Relaxed structures: amorphous Al54Si29Li17 oxide

A learned potential made each cell by melting and quenching, and DFT then relaxed it at 0 K.

A cell of the glass, with its volume free (Al21Li7O59Si12), relaxed in r2SCAN+rVV10:
99
Lattice="10.5695 0 0 0 10.5695 0 0 0 10.5695" pbc="T T T"
Si 8.656 3.129 0.086
O 5.739 0.56 0.22
O 7.927 4.591 0.29
O 8.487 7.289 0.264
Li 4.546 8.161 0.438
Li 0.964 4.327 0.463
Al 10.239 7.178 0.565
O 2.694 8.341 0.59
Al 6.177 4.763 0.799
O 8.074 2.173 1.218
Al 6.987 7.331 1.336
O 0.22 8.647 1.385
O 0.245 5.798 1.46
O 3.357 2.457 1.561
O 5.937 8.699 1.566
Al 6.178 10.387 1.674
Si 1.785 8.589 1.914
Li 1.565 1.281 2.011
O 6.149 5.995 2.225
O 7.898 10.339 2.311
O 5.903 3.666 2.41
O 2.235 10.032 2.512
Al 8.635 1.442 2.654
Al 4.63 2.461 2.716
O 10.3 1.068 2.78
O 5.371 0.787 2.984
O 2.012 7.378 2.995
O 8.014 7.718 2.996
Al 0.958 5.933 3.066
Si 6.358 4.918 3.446
O 1.511 4.291 3.525
Si 8.046 9.258 3.558
O 7.951 4.949 3.724
O 1.88 1.504 4.189
O 7.863 1.828 4.168
O 3.883 3.063 4.15
Al 8.609 6.469 4.194
O 10.341 6.746 4.217
Al 2.561 10.345 4.195
Al 0.139 0.624 4.418
Si 2.275 3.138 4.387
O 6.695 9.544 4.433
O 9.385 9.453 4.427
Si 5.439 10.567 4.48
O 4.097 9.709 4.611
O 5.51 5.277 4.755
Li 4.929 7.234 4.976
O 1.135 9.755 4.997
Al 0.08 8.316 5.189
O 5.472 1.157 5.57
O 10.051 1.733 5.552
Si 8.476 2.128 5.646
Li 4.321 4.09 5.717
O 7.838 6.906 5.718
O 2.219 3.56 5.944
Li 6.923 5.102 6.063
O 8.065 3.609 6.175
O 5.547 8.004 6.591
O 7.915 1.135 6.833
O 0.159 7.679 6.756
Si 7.187 7.912 6.82
O 8.175 9.195 6.938
O 3.296 0.878 7.031
Si 4.827 1.447 7.026
O 4.932 3.04 7.281
Al 1.242 3.63 7.333
O 10.147 3.416 7.608
Al 8.555 4.075 7.841
Si 8.366 10.538 7.846
O 1.452 5.331 7.858
Al 0.129 6.568 8.04
O 5.648 0.626 8.107
O 4.54 5.592 8.077
O 1.363 2.075 8.302
O 7.018 4.818 8.256
O 7.006 7.342 8.328
Al 5.044 7.458 8.296
Si 2.521 0.926 8.487
Al 5.466 4.161 8.507
O 9.25 5.696 8.538
O 9.775 0.367 8.571
O 3.182 7.416 8.715
Al 10.174 2.092 8.825
Al 2.912 5.665 8.799
O 1.932 10.091 8.945
O 8.339 2.691 9.101
O 5.126 8.934 9.344
O 7.568 10.136 9.251
Si 5.93 10.324 9.416
O 3.51 1.621 9.524
Al 7.716 6.15 9.463
Al 2.058 8.483 9.531
O 0.552 7.454 9.556
O 2.685 4.446 10.042
O 5.26 3.725 10.231
Li 9.277 9.856 10.303
O 10.297 2.922 10.497
Al 3.623 3.02 10.518
O 6.144 6.361 10.466

A cell of the glass, with its volume free (Al23Li7O62Si12), relaxed in r2SCAN+rVV10:
104
Lattice="10.6444 0 0 0 10.6444 0 0 0 10.6444" pbc="T T T"
O 8.243 7.947 0.026
O 7.786 0.067 0.132
Si 6.142 0.305 0.247
O 5.66 9.386 0.397
O 1.339 3.319 0.711
Li 4.198 2.532 0.966
O 3.116 9.397 1.115
Al 8.167 3.886 1.325
O 4.881 5.03 1.283
Al 3.515 6.214 1.283
Si 1.716 8.582 1.289
O 10.168 1.156 1.354
O 7.515 5.574 1.354
O 5.487 1.065 1.483
Al 8.4 7.261 1.639
Al 0.185 2.692 1.785
O 2.047 7.153 2.033
O 9.713 4.037 2.172
O 7.301 2.791 2.339
O 9.917 6.844 2.439
O 0.677 9.278 2.354
O 8.535 9.344 2.38
Al 9.935 10.442 2.38
Al 5.935 5.901 2.467
O 3.314 1.865 2.571
O 4.451 6.884 2.817
O 7.049 7.483 2.899
Al 4.771 0.751 3.051
O 0.81 2.542 3.438
Al 9.981 5.338 3.358
Al 0.812 7.602 3.509
Si 7.347 9.032 3.462
Si 6.584 3.017 3.732
O 6.108 10.033 3.66
Si 2.417 2.391 3.759
O 6.232 4.69 3.77
O 1 5.667 3.94
O 9.86 0.389 4.051
O 5.357 2.073 4.12
O 3.874 10.348 4.162
Al 3.754 7.405 4.332
O 2.277 8.411 4.361
O 2.814 3.744 4.577
O 8.864 5.516 4.681
O 10.395 8.096 4.818
O 2.169 1.288 4.941
Al 0.337 1.46 4.988
O 8.021 9.087 4.957
O 7.513 3.083 5.079
Si 2.036 5.117 5.113
Al 2.365 10.084 5.148
Al 7.39 4.831 5.176
Al 9.803 9.652 5.218
O 3.269 6.093 5.321
Li 8.861 7.248 5.305
O 5.235 7.92 5.385
Al 5.041 9.759 5.352
Li 4.438 2.984 5.672
O 0.647 10.489 5.961
O 10.339 2.535 6.153
Li 8.478 2.25 6.359
O 1.145 4.96 6.436
O 6.375 5.544 6.352
O 3.503 9.647 6.466
O 6.259 10.378 6.566
Si 5.901 7.034 6.692
O 7.417 7.736 6.87
O 9.063 10.064 6.852
Si 7.566 9.382 6.982
O 4.875 2.251 7.303
Al 10.557 3.101 7.81
Al 10.575 10.614 7.81
Al 6.001 1.063 7.878
Al 2.819 8.89 7.888
O 7.592 1.855 8.027
Al 1.216 5.805 7.954
O 5.066 7.262 8.015
O 8.954 4.017 8.053
O 3.851 4.871 8.133
Li 8.808 5.943 8.081
O 1.151 9.377 8.102
O 2.401 7.14 8.172
O 10.421 6.748 8.365
O 10.541 1.524 8.59
Al 4.627 3.416 8.595
O 7.255 9.493 8.603
O 1.095 4.146 8.815
Si 7.775 3.224 8.91
Al 3.808 6.377 8.958
O 6.322 3.954 9.117
Al 0.244 8.248 9.111
O 3.744 9.492 9.191
O 9.711 9.61 9.328
O 5.601 0.997 9.563
O 3.456 2.969 9.879
Si 8.205 9.365 9.913
Si 2.153 3.92 10.124
Li 9.461 1.294 10.254
O 8.398 3.085 10.422
Li 6.117 5.212 10.544
O 2.627 5.455 10.462
O 4.19 7.284 10.561
O 1.029 8.194 10.588
Si 4.182 8.932 10.596

A cell of the glass, with its volume free (Al23Li7O62Si12), relaxed in r2SCAN+rVV10:
104
Lattice="10.7162 0 0 0 10.7162 0 0 0 10.7162" pbc="T T T"
O 3.892 9.891 0.03
O 10.505 1.415 0.056
O 0.433 5.805 0.094
Si 3.3 8.429 0.123
O 6.279 4.964 0.407
Si 1.238 2.002 0.505
O 5.082 1.744 0.595
O 1.17 3.619 0.615
O 3.344 5.073 0.698
Al 4.808 5.905 0.795
Li 0.248 7.655 1.051
O 7.298 8.134 1.165
Al 8.32 2.385 1.534
O 3.031 7.985 1.641
O 9.279 3.77 1.796
Al 0.059 4.659 1.786
O 0.598 9.377 1.842
O 1.232 1.519 2.106
Li 7.135 4.761 2.14
Si 5.338 1.972 2.161
O 8.934 0.812 2.319
O 6.754 2.813 2.273
O 5.526 6.44 2.305
Al 10.671 0.179 2.403
O 10.312 6.289 2.364
Si 6.642 7.619 2.561
O 5.85 0.503 2.826
O 3.983 2.599 2.802
Al 1.984 8.786 2.797
Al 2.279 2.662 3.215
O 1.069 4.036 3.321
O 7.873 6.789 3.338
O 5.773 8.742 3.324
Al 7.572 0.391 3.441
Li 4.125 7.248 3.354
O 2.911 10.187 3.491
Si 9.497 6.658 3.709
O 2.059 7.51 3.96
Al 4.688 10.064 4.005
O 0.223 10.6 4.15
O 10.11 7.969 4.364
O 8.044 9.68 4.411
O 7.697 1.551 4.734
O 9.668 5.352 4.73
Al 1.885 0.253 4.764
O 2.127 1.967 4.798
Al 0.433 4.383 4.987
O 4.206 6.115 5.01
Al 9.733 9.487 5.089
O 4.866 0.722 5.166
Al 2.558 6.658 5.317
O 4.261 8.836 5.315
Li 9.457 1.651 5.362
Li 8.057 4.625 5.493
Al 6.415 1.123 5.829
O 6.542 7.377 5.79
O 1.767 5.169 5.928
Al 7.301 8.895 5.869
Li 3.633 1.915 6.004
O 10.514 3.134 6.11
Si 5.415 6.299 6.06
O 6.248 4.846 6.169
O 9.81 0.069 6.311
O 2.327 10.313 6.321
O 8.829 8.459 6.612
Si 3.327 9.086 6.57
O 2.387 7.707 6.813
O 6.649 10.298 6.751
O 6.392 2.388 6.96
O 4.025 3.664 7.115
Si 5.645 3.743 7.25
Al 2.567 4.579 7.459
O 4.768 6.484 7.528
Si 0.22 2.702 7.635
O 0.783 1.184 7.844
Si 10.481 10.649 7.756
O 4.282 9.097 7.928
Al 9.718 8.055 8
O 0.346 9.172 8.037
O 0 6.59 8.162
Al 5.65 10.264 8.208
O 1.358 3.621 8.256
Al 1.655 7.307 8.418
O 9.591 2.724 8.567
Al 5.246 7.63 8.747
O 4.994 0.973 8.849
O 6.158 4.097 8.758
O 2.47 5.736 8.799
O 9.269 0.153 8.885
O 6.44 9.04 9.169
O 6.746 6.674 9.263
Si 9.285 1.573 9.68
O 8.58 4.953 9.696
Si 6.991 5.117 9.699
Al 9.882 6.058 9.658
O 9.13 7.749 9.678
Li 6.178 2.225 9.802
O 2.031 8.143 9.886
Al 7.477 8.079 10.187
Al 4.013 0.823 10.293
O 2.441 1.538 10.337
Al 1.993 4.992 10.39
O 4.516 7.35 10.367
O 7.984 1.927 10.55

A cell of the glass, with its volume free (Al21Li7O59Si12), relaxed in r2SCAN+rVV10:
99
Lattice="10.5943 0 0 0 10.5943 0 0 0 10.5943" pbc="T T T"
O 4.327 0.206 0.018
O 3.475 4.789 0.154
Si 2.368 3.558 0.336
Al 1.491 8.851 0.256
O 6.567 8.404 0.393
Si 5.546 1.114 0.594
Li 7.487 4.021 0.745
O 6.738 5.854 0.943
Al 3.367 6.83 0.872
O 10.356 0.654 1.258
O 4.991 2.411 1.335
O 10.285 5.971 1.307
O 6.309 0.129 1.624
O 4.041 8.195 1.848
Al 5.609 9.072 1.76
O 2.352 3.063 1.855
O 1.223 8.862 1.989
Li 8.296 0.448 2.059
O 2.399 6.296 2.267
Li 0.322 2.457 2.356
Al 0.022 10.043 2.481
Al 3.756 2.252 2.587
O 7.484 3.967 2.63
Al 6.847 5.584 2.696
Al 0.742 5.749 2.723
O 3.119 0.652 2.916
O 9.101 9.39 3.006
Al 2.284 7.91 3.099
O 6.364 8.679 3.313
O 0.424 4.191 3.412
O 9.195 1.729 3.576
O 5.394 5.825 3.617
O 7.994 6.572 3.728
Al 8.03 8.356 3.83
O 0.767 0.187 3.942
Al 8.078 3.016 3.935
O 0.841 7.063 4.018
O 4.487 2.622 4.1
Si 2.431 0.027 4.208
O 2.717 9.031 4.37
O 5.323 0.15 4.907
Al 10.072 0.983 4.9
Al 5.743 9.1 4.927
O 6.954 2.294 5.043
Si 5.426 1.761 5.069
Al 0.06 3.974 5.086
O 8.871 4.182 5.052
Si 5.047 6.164 5.146
Al 8.2 5.767 5.327
O 4.838 7.738 5.504
O 7.48 8.881 5.576
O 2.63 0.619 5.686
O 0.201 2.331 5.769
O 3.916 5.247 5.774
Al 0.516 6.855 5.763
O 1.098 5.151 5.948
O 6.492 5.819 6.034
O 9.4 6.711 6.077
O 9.444 10.489 6.059
Li 2.522 9.14 6.491
O 5.024 2.095 6.626
Al 2.609 4.716 6.768
Si 8.357 9.61 6.823
Al 3.409 1.558 6.933
Li 6.836 2.696 6.914
O 1.086 7.943 7.033
O 2.376 2.98 7.163
Al 0.702 2.395 7.51
O 8.001 4.731 7.662
O 7.31 10.571 7.697
Al 6.485 5.52 7.804
O 10.409 3.821 7.923
Li 8.746 6.617 7.949
O 9.001 8.58 7.908
O 3.273 0.415 8.222
O 8.2 2.341 8.314
O 2.84 5.545 8.28
Si 8.961 3.772 8.532
Al 0.064 7.994 8.462
O 5.278 4.614 8.618
O 0.344 1.198 8.656
O 6.978 6.783 8.93
Si 7.663 0.947 8.98
O 10.227 6.413 9.207
Si 4.022 5.353 9.297
Si 3.043 0.738 9.765
O 8.685 0.214 9.943
O 6.435 1.515 9.878
O 2.814 2.355 9.941
Li 8.424 8.927 9.902
O 10.593 9.036 9.901
Al 10.511 0.311 10.085
O 9.018 4.294 10.106
O 4.693 6.699 10.104
O 2.241 7.449 10.313
Si 10.349 5.334 10.429
Si 6.325 6.935 10.406
O 1.833 10.526 10.439
O 0.972 4.227 10.471

A cell of the glass, with its volume free (Al23Li7O62Si12), relaxed in r2SCAN+rVV10:
104
Lattice="10.9978 0 0 0 10.9978 0 0 0 10.9978" pbc="T T T"
O 3.209 0.798 0.069
Al 10.826 10.782 0.228
O 10.485 4.41 0.364
Al 9.691 2.763 0.528
O 1.981 3.154 0.512
O 1.385 9.979 0.522
O 8.168 5.432 0.629
Al 1.223 4.678 0.685
Al 4.659 8.331 0.776
O 5.885 0.514 0.933
O 5.497 4.057 0.856
O 3.108 7.49 0.871
O 6.03 7.157 0.981
Al 6.497 5.458 1.134
Si 2.538 1.84 1.206
Li 10.071 7.652 1.519
O 8.435 8.892 1.554
O 10.391 10.535 1.906
O 3.88 2.229 2.04
O 1.55 1.022 2.113
Si 5.049 3.288 2.244
Al 8.805 4.908 2.243
O 1.578 5.486 2.178
Al 6.948 8.222 2.155
O 5.364 9.107 2.214
O 9.356 3.188 2.354
Al 1.422 10.264 2.384
Al 2.113 7.111 2.47
Al 6.435 0.805 2.551
Si 9.062 9.977 2.622
O 0.895 8.383 2.662
O 3.12 9.877 2.8
O 6.331 2.511 2.902
O 7.108 5.166 2.856
O 9.616 6.299 2.932
O 7.963 0.106 2.951
O 4.574 4.364 3.371
Si 4.537 9.86 3.496
Li 2.721 4.891 3.609
O 5.407 0.166 3.824
O 7.213 8.233 3.803
O 3.085 6.839 3.889
O 9.531 9.337 4.041
Al 9.895 2.886 4.102
Al 6.031 4.817 4.247
O 0.916 10.358 4.249
O 0.365 2.009 4.347
Al 0.162 8.719 4.28
Si 9.928 6.093 4.549
O 10.172 4.507 4.668
Li 7.764 9.918 4.814
O 4.586 8.998 4.904
Li 6.622 2.044 5.016
O 5.711 6.372 4.955
O 0.081 7.14 5.019
Al 4.191 7.263 5.103
Si 0.72 0.706 5.175
O 8.711 2.033 5.152
Al 7.204 7.298 5.209
O 8.646 6.404 5.545
O 6.481 3.86 5.61
O 2.024 0.785 6.142
O 10.554 0.443 6.304
O 6.855 8.547 6.37
Si 9.111 1.185 6.483
O 8.101 10.918 6.627
O 1.713 9.144 6.75
O 5.398 1.964 6.828
Al 5.122 9.1 6.76
O 4.346 7.504 6.891
Si 5.77 3.558 7.063
O 3.964 10.494 7.106
Si 2.326 10.572 7.182
O 4.574 4.606 7.323
Li 9.542 6.248 7.416
O 2.14 6.266 7.579
Al 7.615 9.551 7.617
O 9.227 2.07 7.846
Al 1.378 7.775 7.806
Al 5.176 0.617 7.874
Al 3.827 6.07 7.882
O 10.673 7.752 8.144
O 6.027 10.08 8.057
O 6.78 3.571 8.332
O 1.989 10.925 8.735
Al 8.457 3.38 8.785
O 9.218 4.969 8.807
O 8.333 8.547 8.781
Li 10.683 1.087 8.894
Si 9.823 8.393 9.383
O 5.204 1.155 9.522
O 2.157 8.296 9.485
O 4.088 6.508 9.611
O 10.277 9.88 9.843
Li 6.328 2.836 10.232
Al 2.444 9.991 10.161
Si 2.688 6.933 10.289
Al 9.485 5.57 10.406
O 8.296 2.885 10.476
O 1.563 5.848 10.45
O 9.893 7.276 10.586
O 4.313 9.695 10.622
Si 4.765 0.335 10.831
O 10.588 1.444 10.837

A cell of the glass, with its volume free (Al23Li7O62Si12), relaxed in r2SCAN+rVV10:
104
Lattice="10.5906 0 0 0 10.5906 0 0 0 10.5906" pbc="T T T"
O 0.917 8.153 0.197
Si 1.161 0.382 0.334
O 6 6.789 0.307
Al 2.208 3.39 0.361
Li 10.278 5.419 0.469
O 4.847 0.913 0.561
Si 8.917 0.619 0.691
Li 6.966 4.256 0.655
Al 4.111 9.925 0.732
O 1.388 1.925 0.953
O 9.471 2.094 1.005
O 10.359 10.395 0.998
O 2.375 10.251 1.186
Al 6.378 1.642 1.359
O 7.567 0.328 1.498
Si 0.501 7.787 1.721
O 2.699 4.161 1.805
O 8.574 5.31 1.848
Si 5.462 6.453 1.79
O 3.808 6.65 1.751
O 9.448 7.727 1.844
O 1.131 6.266 1.908
O 7.38 3.076 2.144
O 5.581 4.867 2.07
O 4.76 9.068 2.076
Al 0.104 2.149 2.301
Si 2.618 5.652 2.357
Si 8.359 6.776 2.599
O 6.755 7.151 2.638
Si 8.501 3.981 2.887
Al 1.845 10.229 2.916
O 5.522 1.892 3.03
O 1.159 8.623 2.962
O 9.996 3.501 3.139
Al 5.937 3.661 3.306
O 0.854 0.985 3.413
Si 4.527 9.343 3.632
O 3.339 10.48 3.793
O 2.743 5.71 3.945
O 7.48 4.436 4.124
O 8.835 6.598 4.126
O 5.9 9.852 4.342
Li 2.761 1.728 4.446
Li 2.112 7.469 4.402
Al 6.116 0.993 4.455
O 3.971 8.079 4.456
O 4.921 3.956 4.735
O 7.63 1.577 4.912
Li 7.159 8.449 4.931
O 2.046 3.371 5.02
Al 3.304 4.607 5.209
Li 0.62 0.543 5.273
O 9.08 8.744 5.545
Al 9.632 7.103 5.58
Al 7.268 5.409 5.668
O 6.118 6.751 5.654
O 4.989 1.43 5.829
O 0.766 7.069 5.817
O 9.764 3.244 5.942
Al 4.598 7.532 6.002
Al 8.721 1.916 6.174
Al 0.829 3.451 6.202
O 2.198 0.482 6.318
Al 5.29 3.163 6.378
O 3.207 6.399 6.392
O 9.82 0.517 6.473
Al 3.92 0.252 6.638
O 6.857 4.027 6.705
O 8.641 6.113 6.692
O 3.727 3.976 6.877
O 4.498 9.158 6.914
Si 9.309 9.626 6.876
Si 1.684 6.46 7.02
O 0.982 4.968 7.289
O 7.791 9.802 7.462
O 7.796 1.81 7.782
O 1.042 2.572 7.809
Al 1.91 1.06 7.982
O 10.214 8.89 7.957
O 5.418 2.923 8.238
O 3.684 0.902 8.303
Al 8.615 5.703 8.417
O 1.701 7.231 8.421
O 6.021 7.636 8.429
Si 7.562 0.383 8.543
Al 7.2 3.37 8.551
Al 4.039 4.063 8.57
Al 5.153 9.147 8.589
Al 0.224 3.898 8.67
O 9.045 3.991 8.682
O 6.002 0.133 8.919
O 6.982 5.251 9.091
O 4.343 5.656 9.181
Al 0.218 7.846 9.194
O 1.231 0.283 9.366
Si 5.781 6.366 9.364
Al 4.913 1.681 9.515
O 9.671 6.552 9.454
O 8.641 0.268 9.718
O 3.496 3.003 9.85
O 4.052 8.953 9.9
Li 2.885 7.444 9.962
O 0.958 4.295 10.16
O 6.582 2.543 10.278
